Relaxed structures from a DFT study of CH4 adsorbed on Ru(0001) precovered with 6.9 CH3 per nm²

They can include metastable forms and reference structures, such as a clean host or a free molecule. Learned potentials proposed many of the starting structures, and made any amorphous part.

A slab (C8H25Ru64), relaxed in rev-vdW-DF2 with the first 32 atoms held:
97
Lattice="10.8425 0 0 -5.4212 9.3898 0 0 0 25" pbc="T T F"
Ru 0 1.565 6
Ru 2.711 1.565 6
Ru 5.421 1.565 6
Ru 8.132 1.565 6
Ru -1.355 3.912 6
Ru 1.355 3.912 6
Ru 4.066 3.912 6
Ru 6.777 3.912 6
Ru -2.711 6.26 6
Ru 0 6.26 6
Ru 2.711 6.26 6
Ru 5.421 6.26 6
Ru -4.066 8.607 6
Ru -1.355 8.607 6
Ru 1.355 8.607 6
Ru 4.066 8.607 6
Ru 1.355 0.783 8.138
Ru 4.066 0.783 8.138
Ru 6.777 0.783 8.138
Ru 9.487 0.783 8.138
Ru 0 3.13 8.138
Ru 2.711 3.13 8.138
Ru 5.421 3.13 8.138
Ru 8.132 3.13 8.138
Ru -1.355 5.477 8.138
Ru 1.355 5.477 8.138
Ru 4.066 5.477 8.138
Ru 6.777 5.477 8.138
Ru -2.711 7.825 8.138
Ru 0 7.825 8.138
Ru 2.711 7.825 8.138
Ru 5.421 7.825 8.138
Ru 0.013 6.252 10.247
Ru -0.009 1.557 10.271
Ru 2.718 1.561 10.256
Ru 5.426 1.577 10.269
Ru 8.149 1.555 10.259
Ru -1.348 3.91 10.255
Ru 1.361 3.921 10.277
Ru 4.084 3.902 10.257
Ru 6.768 3.902 10.269
Ru -2.701 6.273 10.27
Ru 2.706 6.251 10.277
Ru 5.429 6.255 10.256
Ru -4.052 8.599 10.271
Ru -1.362 8.592 10.27
Ru 1.361 8.602 10.255
Ru 4.068 8.62 10.271
Ru 1.361 0.813 12.321
Ru 4.112 0.752 12.326
Ru 6.754 0.761 12.314
Ru 0.051 3.123 12.336
Ru 2.685 3.124 12.321
Ru 8.139 3.16 12.314
Ru -1.361 5.453 12.335
Ru 1.332 5.491 12.319
Ru 4.058 5.502 12.321
Ru 6.826 5.453 12.326
Ru 0.018 7.842 12.335
Ru 2.742 7.784 12.336
Ru 5.397 7.804 12.321
Ru 9.462 0.797 12.394
Ru 5.394 3.146 12.39
Ru -2.738 7.841 12.399
C -2.664 4.677 14.037
C 0.039 9.358 14.037
C 1.381 2.392 14.052
C 4.04 6.997 14.052
H 4.56 0.465 14.478
H 6.345 0.493 14.473
C 9.362 0.855 14.542
H 1.369 1.353 14.466
H 0.489 2.907 14.493
H 2.269 2.905 14.499
C 5.29 3.206 14.537
H 8.167 3.648 14.474
H -1.755 5.186 14.458
H 7.298 5.208 14.478
H 4.04 5.972 14.499
H 3.148 7.513 14.493
H 4.934 7.528 14.466
C -2.875 7.92 14.545
H 0.053 8.316 14.458
H 8.469 0.344 14.933
H 10.25 0.342 14.946
H 9.357 1.884 14.932
H 4.396 2.694 14.926
H 6.177 2.693 14.942
H 5.286 4.235 14.926
H -3.773 7.412 14.929
H -2.884 8.951 14.929
H 1.174 5.58 14.999
H -1.991 7.409 14.959
C 1.223 5.55 16.101
H 2.13 5.018 16.414
H 0.337 5.03 16.486
H 1.244 6.577 16.488

A slab (C8H25Ru64), relaxed in rev-vdW-DF2 with the first 32 atoms held:
97
Lattice="10.8425 0 0 -5.4212 9.3898 0 0 0 25" pbc="T T F"
Ru 0 1.565 6
Ru 2.711 1.565 6
Ru 5.421 1.565 6
Ru 8.132 1.565 6
Ru -1.355 3.912 6
Ru 1.355 3.912 6
Ru 4.066 3.912 6
Ru 6.777 3.912 6
Ru -2.711 6.26 6
Ru 0 6.26 6
Ru 2.711 6.26 6
Ru 5.421 6.26 6
Ru -4.066 8.607 6
Ru -1.355 8.607 6
Ru 1.355 8.607 6
Ru 4.066 8.607 6
Ru 1.355 0.783 8.138
Ru 4.066 0.783 8.138
Ru 6.777 0.783 8.138
Ru 9.487 0.783 8.138
Ru 0 3.13 8.138
Ru 2.711 3.13 8.138
Ru 5.421 3.13 8.138
Ru 8.132 3.13 8.138
Ru -1.355 5.477 8.138
Ru 1.355 5.477 8.138
Ru 4.066 5.477 8.138
Ru 6.777 5.477 8.138
Ru -2.711 7.825 8.138
Ru 0 7.825 8.138
Ru 2.711 7.825 8.138
Ru 5.421 7.825 8.138
Ru 0.011 1.558 10.263
Ru 2.715 1.573 10.256
Ru 5.417 1.555 10.265
Ru 8.13 1.552 10.281
Ru -1.354 3.919 10.268
Ru 1.373 3.906 10.264
Ru 4.058 3.903 10.266
Ru 6.789 3.907 10.251
Ru 0 6.242 10.267
Ru -2.686 6.253 10.26
Ru 2.718 6.258 10.26
Ru 5.422 6.271 10.269
Ru -4.061 8.603 10.254
Ru -1.355 8.607 10.266
Ru 1.374 8.612 10.275
Ru 4.073 8.596 10.256
Ru 1.382 0.743 12.332
Ru 9.489 0.807 12.33
Ru -0.023 3.107 12.313
Ru 8.169 3.094 12.336
Ru 5.438 3.183 12.313
Ru 1.372 5.501 12.325
Ru 4.109 5.462 12.331
Ru 6.761 5.461 12.304
Ru -2.738 7.835 12.332
Ru 0.036 7.782 12.304
Ru 2.696 7.803 12.34
Ru 5.445 7.855 12.343
Ru 4.128 0.786 12.356
Ru 6.728 0.795 12.361
Ru 2.685 3.116 12.392
Ru -1.379 5.486 12.384
C 5.465 4.749 14.044
C 1.429 7.015 14.049
C 9.485 2.299 14.05
C -4.05 8.595 14.066
C 5.201 0.761 14.248
H 6.344 0.763 14.352
H 4.555 5.271 14.448
H 1.354 0.22 14.528
H 9.49 1.256 14.471
H -0.464 2.816 14.478
H 8.59 2.8 14.499
C 2.465 3.087 14.543
H 5.484 3.74 14.519
H 6.341 5.307 14.465
C -1.488 5.569 14.531
H 1.481 5.982 14.479
H 0.538 7.493 14.511
H 2.326 7.556 14.459
H -3.168 8.065 14.506
H 5.883 8.065 14.461
H 4.879 1.656 14.8
H -0.527 9.256 14.813
H 2.296 2.067 14.92
H 1.638 3.721 14.898
H -2.373 5.048 14.927
H -0.591 5.079 14.946
H -1.511 6.605 14.905
H 3.394 3.461 15
H 4.054 8.218 16.168
H 3.549 6.544 16.563
H 5.259 7.038 16.774
C 4.216 7.369 16.845
H 3.999 7.677 17.874

A slab (C8H25Ru64), relaxed in rev-vdW-DF2 with the first 32 atoms held:
97
Lattice="10.8425 0 0 -5.4212 9.3898 0 0 0 25" pbc="T T F"
Ru 0 1.565 6
Ru 2.711 1.565 6
Ru 5.421 1.565 6
Ru 8.132 1.565 6
Ru -1.355 3.912 6
Ru 1.355 3.912 6
Ru 4.066 3.912 6
Ru 6.777 3.912 6
Ru -2.711 6.26 6
Ru 0 6.26 6
Ru 2.711 6.26 6
Ru 5.421 6.26 6
Ru -4.066 8.607 6
Ru -1.355 8.607 6
Ru 1.355 8.607 6
Ru 4.066 8.607 6
Ru 1.355 0.783 8.138
Ru 4.066 0.783 8.138
Ru 6.777 0.783 8.138
Ru 9.487 0.783 8.138
Ru 0 3.13 8.138
Ru 2.711 3.13 8.138
Ru 5.421 3.13 8.138
Ru 8.132 3.13 8.138
Ru -1.355 5.477 8.138
Ru 1.355 5.477 8.138
Ru 4.066 5.477 8.138
Ru 6.777 5.477 8.138
Ru -2.711 7.825 8.138
Ru 0 7.825 8.138
Ru 2.711 7.825 8.138
Ru 5.421 7.825 8.138
Ru -1.352 3.915 10.25
Ru -4.065 8.61 10.249
Ru 0.018 1.57 10.268
Ru 2.711 1.56 10.261
Ru 5.423 1.565 10.252
Ru 8.132 1.554 10.263
Ru 1.361 3.91 10.259
Ru 4.084 3.905 10.264
Ru 6.775 3.927 10.266
Ru -2.703 6.246 10.273
Ru 0 6.248 10.26
Ru 2.712 6.271 10.265
Ru 5.436 6.263 10.268
Ru -1.352 8.608 10.272
Ru 1.372 8.6 10.277
Ru 4.064 8.596 10.265
Ru 1.371 0.771 12.337
Ru 4.09 0.803 12.338
Ru 6.739 0.791 12.332
Ru 9.49 0.82 12.31
Ru -0.035 3.119 12.336
Ru 5.437 3.084 12.337
Ru 8.169 3.124 12.316
Ru 2.711 3.158 12.325
Ru 1.401 5.444 12.326
Ru 4.05 5.463 12.312
Ru -2.758 7.845 12.325
Ru -0.005 7.781 12.329
Ru 5.447 7.85 12.332
Ru -1.315 5.541 12.362
Ru 6.772 5.452 12.386
Ru 2.723 7.854 12.381
C 2.733 4.667 14.044
C 5.426 1.517 14.075
C -1.346 2.366 14.054
C -4.1 8.684 14.058
C -0.833 6.539 14.237
H -0.243 7.517 14.324
H 1.293 0.35 14.448
H 3.646 5.184 14.441
H 4.515 0.993 14.474
H 6.302 0.981 14.517
H 9.525 1.333 14.484
H 5.417 2.535 14.531
H -0.453 2.901 14.479
H 8.599 2.867 14.497
H 2.758 3.624 14.46
H 1.866 5.169 14.534
C 6.704 5.248 14.535
C 2.758 7.971 14.532
H 5.814 8.193 14.454
H -3.242 8.197 14.568
H -0.227 5.821 14.813
H -1.762 6.742 14.79
H 5.872 4.617 14.883
H 7.642 4.814 14.911
H 3.679 7.502 14.915
H 2.725 9.005 14.909
H 6.578 6.24 14.992
H 1.898 7.431 14.955
H 1.528 2.194 16.231
H 2.87 1.019 16.407
C 2.392 1.905 16.843
H 3.112 2.733 16.873
H 2.057 1.675 17.861

A slab (C8H25Ru64), relaxed in rev-vdW-DF2 with the first 32 atoms held:
97
Lattice="10.8425 0 0 -5.4212 9.3898 0 0 0 25" pbc="T T F"
Ru 0 1.565 6
Ru 2.711 1.565 6
Ru 5.421 1.565 6
Ru 8.132 1.565 6
Ru -1.355 3.912 6
Ru 1.355 3.912 6
Ru 4.066 3.912 6
Ru 6.777 3.912 6
Ru -2.711 6.26 6
Ru 0 6.26 6
Ru 2.711 6.26 6
Ru 5.421 6.26 6
Ru -4.066 8.607 6
Ru -1.355 8.607 6
Ru 1.355 8.607 6
Ru 4.066 8.607 6
Ru 1.355 0.783 8.138
Ru 4.066 0.783 8.138
Ru 6.777 0.783 8.138
Ru 9.487 0.783 8.138
Ru 0 3.13 8.138
Ru 2.711 3.13 8.138
Ru 5.421 3.13 8.138
Ru 8.132 3.13 8.138
Ru -1.355 5.477 8.138
Ru 1.355 5.477 8.138
Ru 4.066 5.477 8.138
Ru 6.777 5.477 8.138
Ru -2.711 7.825 8.138
Ru 0 7.825 8.138
Ru 2.711 7.825 8.138
Ru 5.421 7.825 8.138
Ru 5.417 1.548 10.264
Ru -0.003 1.576 10.27
Ru 2.731 1.56 10.264
Ru 8.135 1.562 10.256
Ru -1.352 3.899 10.255
Ru 1.357 3.908 10.257
Ru 4.065 3.906 10.268
Ru 6.793 3.923 10.274
Ru -2.711 6.25 10.254
Ru 5.437 6.249 10.264
Ru 0.013 6.253 10.262
Ru 2.715 6.267 10.284
Ru -4.056 8.604 10.25
Ru -1.354 8.617 10.268
Ru 1.371 8.597 10.262
Ru 4.055 8.6 10.268
Ru 1.331 0.766 12.306
Ru 6.785 0.806 12.318
Ru 9.523 0.771 12.331
Ru 2.675 3.138 12.336
Ru 5.458 3.083 12.306
Ru 8.107 3.107 12.341
Ru 0.019 3.159 12.345
Ru 1.364 5.439 12.339
Ru -1.371 5.503 12.322
Ru 4.109 5.491 12.339
Ru -2.683 7.784 12.331
Ru -0.03 7.8 12.315
Ru 5.431 7.876 12.309
Ru 4.035 0.79 12.383
Ru 6.71 5.49 12.377
Ru 2.683 7.814 12.389
C 6.826 2.297 14.043
C -1.382 6.992 14.043
C 0.009 0.073 14.053
C 1.343 3.902 14.069
H 4.495 5.403 14.328
C 5.632 5.531 14.255
H 9.942 0.614 14.441
H 0.884 0.623 14.482
C 3.909 0.862 14.529
H 6.864 1.263 14.471
H 5.909 2.763 14.473
H 7.705 2.848 14.477
H 0.43 3.384 14.476
H 2.222 3.37 14.51
H 1.341 4.923 14.525
H -1.377 5.953 14.469
H -2.285 7.492 14.482
H -0.495 7.521 14.474
C 2.558 7.765 14.542
H 5.412 8.464 14.54
H 5.831 6.47 14.795
H 3.025 0.337 14.921
H 4.807 0.375 14.943
H 3.88 1.897 14.903
H 6.006 4.697 14.867
H 1.697 7.187 14.911
H 2.473 8.787 14.943
H 3.471 7.309 14.954
H 3.973 3.76 16.6
H 3.143 5.349 16.645
C 3.315 4.412 17.188
H 2.357 3.904 17.357
H 3.788 4.63 18.153

A slab (C8H25Ru64), relaxed in rev-vdW-DF2 with the first 32 atoms held:
97
Lattice="10.8425 0 0 -5.4212 9.3898 0 0 0 25" pbc="T T F"
Ru 0 1.565 6
Ru 2.711 1.565 6
Ru 5.421 1.565 6
Ru 8.132 1.565 6
Ru -1.355 3.912 6
Ru 1.355 3.912 6
Ru 4.066 3.912 6
Ru 6.777 3.912 6
Ru -2.711 6.26 6
Ru 0 6.26 6
Ru 2.711 6.26 6
Ru 5.421 6.26 6
Ru -4.066 8.607 6
Ru -1.355 8.607 6
Ru 1.355 8.607 6
Ru 4.066 8.607 6
Ru 1.355 0.783 8.138
Ru 4.066 0.783 8.138
Ru 6.777 0.783 8.138
Ru 9.487 0.783 8.138
Ru 0 3.13 8.138
Ru 2.711 3.13 8.138
Ru 5.421 3.13 8.138
Ru 8.132 3.13 8.138
Ru -1.355 5.477 8.138
Ru 1.355 5.477 8.138
Ru 4.066 5.477 8.138
Ru 6.777 5.477 8.138
Ru -2.711 7.825 8.138
Ru 0 7.825 8.138
Ru 2.711 7.825 8.138
Ru 5.421 7.825 8.138
Ru 2.718 1.56 10.246
Ru 6.787 3.909 10.245
Ru 1.36 8.601 10.249
Ru -0.005 1.548 10.26
Ru 5.425 1.557 10.27
Ru 8.148 1.558 10.266
Ru -1.353 3.904 10.263
Ru 1.371 3.915 10.26
Ru 4.073 3.917 10.264
Ru -2.706 6.262 10.261
Ru -0.005 6.262 10.27
Ru 2.731 6.255 10.27
Ru 5.423 6.259 10.273
Ru -4.071 8.606 10.271
Ru -1.346 8.595 10.277
Ru 4.068 8.601 10.253
Ru 6.782 0.745 12.331
Ru 1.393 0.827 12.323
Ru 4.039 0.796 12.339
Ru 2.733 3.097 12.324
Ru 5.46 3.139 12.324
Ru 8.108 3.124 12.331
Ru 0.002 3.17 12.312
Ru 6.779 5.419 12.318
Ru -1.323 5.462 12.333
Ru 1.329 5.458 12.316
Ru -2.741 7.823 12.345
Ru 0.031 7.845 12.343
Ru 2.684 7.837 12.332
Ru 9.512 0.789 12.378
Ru 4.049 5.484 12.382
Ru 5.491 7.817 12.357
C 2.76 1.616 14.073
C 6.822 3.826 14.061
C -0.026 4.691 14.059
C 1.332 8.598 14.057
C -4.215 7.742 14.222
H -3.071 7.793 14.325
H 6.753 0.239 14.492
C 9.585 0.887 14.538
H 1.873 1.124 14.531
H 3.66 1.08 14.479
H 2.806 2.648 14.505
H 5.918 3.297 14.464
H 7.703 3.292 14.498
H -0.034 3.668 14.51
H 6.822 4.843 14.514
H -0.939 5.212 14.462
H 0.846 5.229 14.504
C 3.86 5.573 14.53
H 0.429 8.085 14.486
H 2.224 8.078 14.486
H 6.354 6.836 14.782
H -4.564 8.624 14.78
H -0.337 1.365 14.907
H 8.73 1.455 14.937
H 2.94 5.095 14.9
H 3.87 6.616 14.883
H 4.121 9.257 14.947
H 4.713 5.053 14.99
H 5.085 0.64 16.561
H 4.825 2.415 16.6
H 6.487 1.748 16.696
C 5.44 1.59 16.981
H 5.362 1.554 18.074
